Relaxed structures from a DFT study of CH2CCO adsorbed on Rh(111)

They can include metastable forms and reference structures, such as a clean host or a free molecule. Learned potentials proposed many of the starting structures, and made any amorphous part.

A slab (C3H2ORh64), relaxed in rev-vdW-DF2 with the first 32 atoms held:
70
Lattice="10.7803 0 0 -5.3901 9.336 0 0 0 22.5" pbc="T T F"
Rh 0 1.556 6
Rh 2.695 1.556 6
Rh 5.39 1.556 6
Rh 8.085 1.556 6
Rh -1.347 3.89 6
Rh 1.347 3.89 6
Rh 4.043 3.89 6
Rh 6.738 3.89 6
Rh -2.695 6.224 6
Rh 0 6.224 6
Rh 2.695 6.224 6
Rh 5.39 6.224 6
Rh -4.043 8.558 6
Rh -1.348 8.558 6
Rh 1.348 8.558 6
Rh 4.043 8.558 6
Rh 1.347 0.778 8.2
Rh 4.043 0.778 8.2
Rh 6.738 0.778 8.2
Rh 9.433 0.778 8.2
Rh 0 3.112 8.2
Rh 2.695 3.112 8.2
Rh 5.39 3.112 8.2
Rh 8.085 3.112 8.2
Rh -1.347 5.446 8.2
Rh 1.347 5.446 8.2
Rh 4.043 5.446 8.2
Rh 6.738 5.446 8.2
Rh -2.695 7.78 8.2
Rh 0 7.78 8.2
Rh 2.695 7.78 8.2
Rh 5.39 7.78 8.2
Rh 2.686 0.005 10.368
Rh 8.074 0.009 10.37
Rh 10.769 0.015 10.365
Rh 1.337 2.335 10.354
Rh 4.033 2.338 10.361
Rh 6.734 2.341 10.362
Rh -1.351 2.356 10.391
Rh -2.688 4.667 10.376
Rh 0.001 4.67 10.379
Rh 2.681 4.668 10.367
Rh 5.384 4.672 10.369
Rh -4.042 7.004 10.358
Rh -1.347 6.994 10.373
Rh 1.337 6.995 10.375
Rh 4.025 7.006 10.363
Rh -0.008 9.334 10.364
Rh -0.009 1.552 12.528
Rh 2.688 1.559 12.528
Rh 5.383 1.556 12.524
Rh 8.068 1.558 12.532
Rh 4.046 3.894 12.528
Rh 6.703 3.89 12.528
Rh 2.702 6.243 12.526
Rh 5.368 6.238 12.527
Rh -2.754 6.264 12.514
Rh -4.064 8.574 12.528
Rh -1.365 8.576 12.536
Rh 1.327 8.557 12.536
Rh 4.032 8.567 12.528
Rh 1.394 3.876 12.624
Rh -0.032 6.265 12.634
Rh -1.395 3.883 12.665
C -0.306 4.987 14.174
C 1.008 4.445 14.505
C -1.535 4.543 14.73
H -2.361 5.254 14.861
H -1.532 3.712 15.445
O 1.662 4.343 15.506

A slab (C3H2ORh64), relaxed in rev-vdW-DF2 with the first 32 atoms held:
70
Lattice="10.7803 0 0 -5.3901 9.336 0 0 0 22.5" pbc="T T F"
Rh 0 1.556 6
Rh 2.695 1.556 6
Rh 5.39 1.556 6
Rh 8.085 1.556 6
Rh -1.347 3.89 6
Rh 1.347 3.89 6
Rh 4.043 3.89 6
Rh 6.738 3.89 6
Rh -2.695 6.224 6
Rh 0 6.224 6
Rh 2.695 6.224 6
Rh 5.39 6.224 6
Rh -4.043 8.558 6
Rh -1.348 8.558 6
Rh 1.348 8.558 6
Rh 4.043 8.558 6
Rh 1.347 0.778 8.2
Rh 4.043 0.778 8.2
Rh 6.738 0.778 8.2
Rh 9.433 0.778 8.2
Rh 0 3.112 8.2
Rh 2.695 3.112 8.2
Rh 5.39 3.112 8.2
Rh 8.085 3.112 8.2
Rh -1.347 5.446 8.2
Rh 1.347 5.446 8.2
Rh 4.043 5.446 8.2
Rh 6.738 5.446 8.2
Rh -2.695 7.78 8.2
Rh 0 7.78 8.2
Rh 2.695 7.78 8.2
Rh 5.39 7.78 8.2
Rh 2.695 0.006 10.364
Rh 5.393 0.012 10.375
Rh 10.772 0.01 10.366
Rh 1.344 2.34 10.367
Rh 4.05 2.338 10.37
Rh 6.729 2.333 10.361
Rh 9.423 2.345 10.379
Rh -0.016 4.663 10.377
Rh 2.688 4.667 10.367
Rh 5.379 4.669 10.353
Rh 8.083 4.66 10.385
Rh -1.349 7.004 10.365
Rh 1.339 7.003 10.368
Rh 4.036 7.005 10.368
Rh 6.737 6.999 10.366
Rh 2.686 9.335 10.354
Rh 0.025 1.551 12.533
Rh 2.704 1.557 12.534
Rh 1.336 3.894 12.535
Rh 4.017 3.909 12.525
Rh -0.011 6.226 12.53
Rh 2.691 6.229 12.531
Rh 5.388 6.226 12.527
Rh -2.698 6.266 12.533
Rh 1.345 8.539 12.528
Rh -4.05 8.565 12.527
Rh -1.35 8.574 12.533
Rh 4.031 8.569 12.529
Rh 8.103 1.549 12.563
Rh 6.728 3.925 12.568
Rh 5.386 1.565 12.702
Rh -1.332 3.904 12.7
C 7.535 2.814 14.066
C 6.359 2.074 14.466
C 8.694 3.482 14.651
H -1.368 2.842 15.185
H -2.276 4.433 15.167
O 5.855 1.726 15.505

A slab (C3H2ORh64), relaxed in rev-vdW-DF2 with the first 32 atoms held:
70
Lattice="10.7803 0 0 -5.3901 9.336 0 0 0 22.5" pbc="T T F"
Rh 0 1.556 6
Rh 2.695 1.556 6
Rh 5.39 1.556 6
Rh 8.085 1.556 6
Rh -1.347 3.89 6
Rh 1.347 3.89 6
Rh 4.043 3.89 6
Rh 6.738 3.89 6
Rh -2.695 6.224 6
Rh 0 6.224 6
Rh 2.695 6.224 6
Rh 5.39 6.224 6
Rh -4.043 8.558 6
Rh -1.348 8.558 6
Rh 1.348 8.558 6
Rh 4.043 8.558 6
Rh 1.347 0.778 8.2
Rh 4.043 0.778 8.2
Rh 6.738 0.778 8.2
Rh 9.433 0.778 8.2
Rh 0 3.112 8.2
Rh 2.695 3.112 8.2
Rh 5.39 3.112 8.2
Rh 8.085 3.112 8.2
Rh -1.347 5.446 8.2
Rh 1.347 5.446 8.2
Rh 4.043 5.446 8.2
Rh 6.738 5.446 8.2
Rh -2.695 7.78 8.2
Rh 0 7.78 8.2
Rh 2.695 7.78 8.2
Rh 5.39 7.78 8.2
Rh 2.688 -0.001 10.367
Rh 5.385 0.001 10.359
Rh 1.348 2.338 10.364
Rh 4.051 2.332 10.38
Rh 6.719 2.33 10.377
Rh 9.421 2.339 10.364
Rh -2.702 4.679 10.357
Rh -0.005 4.674 10.368
Rh 2.693 4.679 10.357
Rh 5.387 4.672 10.357
Rh -1.356 7.007 10.366
Rh 1.347 7.006 10.366
Rh 4.048 6.993 10.376
Rh 6.722 6.993 10.379
Rh 2.689 9.335 10.371
Rh 5.384 9.334 10.363
Rh 2.656 1.541 12.538
Rh 8.104 1.539 12.537
Rh -0.009 1.565 12.525
Rh -1.361 3.901 12.528
Rh 1.345 3.896 12.528
Rh -2.682 6.243 12.525
Rh -0.009 6.234 12.53
Rh 2.664 6.245 12.524
Rh -4.056 8.557 12.531
Rh -1.352 8.577 12.529
Rh 1.331 8.58 12.534
Rh 4.039 8.558 12.533
Rh 4.001 3.883 12.57
Rh 6.765 3.88 12.571
Rh 5.383 1.569 12.703
Rh 5.379 6.248 12.683
C 5.387 4.036 14.058
C 5.34 2.647 14.472
C 5.375 5.375 14.631
H 4.459 5.675 15.161
H 6.29 5.696 15.151
O 5.296 2.056 15.522

A slab (C3H2ORh64), relaxed in rev-vdW-DF2 with the first 32 atoms held:
70
Lattice="10.7803 0 0 -5.3901 9.336 0 0 0 22.5" pbc="T T F"
Rh 0 1.556 6
Rh 2.695 1.556 6
Rh 5.39 1.556 6
Rh 8.085 1.556 6
Rh -1.347 3.89 6
Rh 1.347 3.89 6
Rh 4.043 3.89 6
Rh 6.738 3.89 6
Rh -2.695 6.224 6
Rh 0 6.224 6
Rh 2.695 6.224 6
Rh 5.39 6.224 6
Rh -4.043 8.558 6
Rh -1.348 8.558 6
Rh 1.348 8.558 6
Rh 4.043 8.558 6
Rh 1.347 0.778 8.2
Rh 4.043 0.778 8.2
Rh 6.738 0.778 8.2
Rh 9.433 0.778 8.2
Rh 0 3.112 8.2
Rh 2.695 3.112 8.2
Rh 5.39 3.112 8.2
Rh 8.085 3.112 8.2
Rh -1.347 5.446 8.2
Rh 1.347 5.446 8.2
Rh 4.043 5.446 8.2
Rh 6.738 5.446 8.2
Rh -2.695 7.78 8.2
Rh 0 7.78 8.2
Rh 2.695 7.78 8.2
Rh 5.39 7.78 8.2
Rh -0.003 0.004 10.364
Rh 2.697 0.003 10.365
Rh 5.387 0.004 10.366
Rh -1.35 2.342 10.361
Rh 1.344 2.337 10.364
Rh 6.731 2.34 10.361
Rh 4.034 2.362 10.392
Rh -2.697 4.673 10.361
Rh 0.001 4.672 10.37
Rh 2.679 4.673 10.361
Rh 5.376 4.672 10.372
Rh -4.043 7.006 10.363
Rh -1.328 6.996 10.392
Rh 1.332 6.995 10.37
Rh 4.028 7 10.372
Rh 2.688 9.333 10.363
Rh -0.008 1.559 12.526
Rh 2.681 1.554 12.525
Rh 5.389 1.557 12.528
Rh 8.079 1.56 12.527
Rh -1.389 3.884 12.518
Rh 6.745 3.897 12.523
Rh -2.707 6.235 12.53
Rh 5.417 6.251 12.517
Rh -4.043 8.57 12.53
Rh -1.353 8.575 12.536
Rh 1.345 8.588 12.526
Rh 4.043 8.578 12.53
Rh 1.303 3.845 12.592
Rh 4.082 3.876 12.611
Rh 2.737 6.274 12.613
Rh -0.034 6.263 12.667
C 1.334 5.132 14.137
C 2.761 5.089 14.217
C 0.259 5.843 14.744
O 3.656 4.58 14.895
H -0.606 5.259 15.073
H 0.493 6.713 15.369
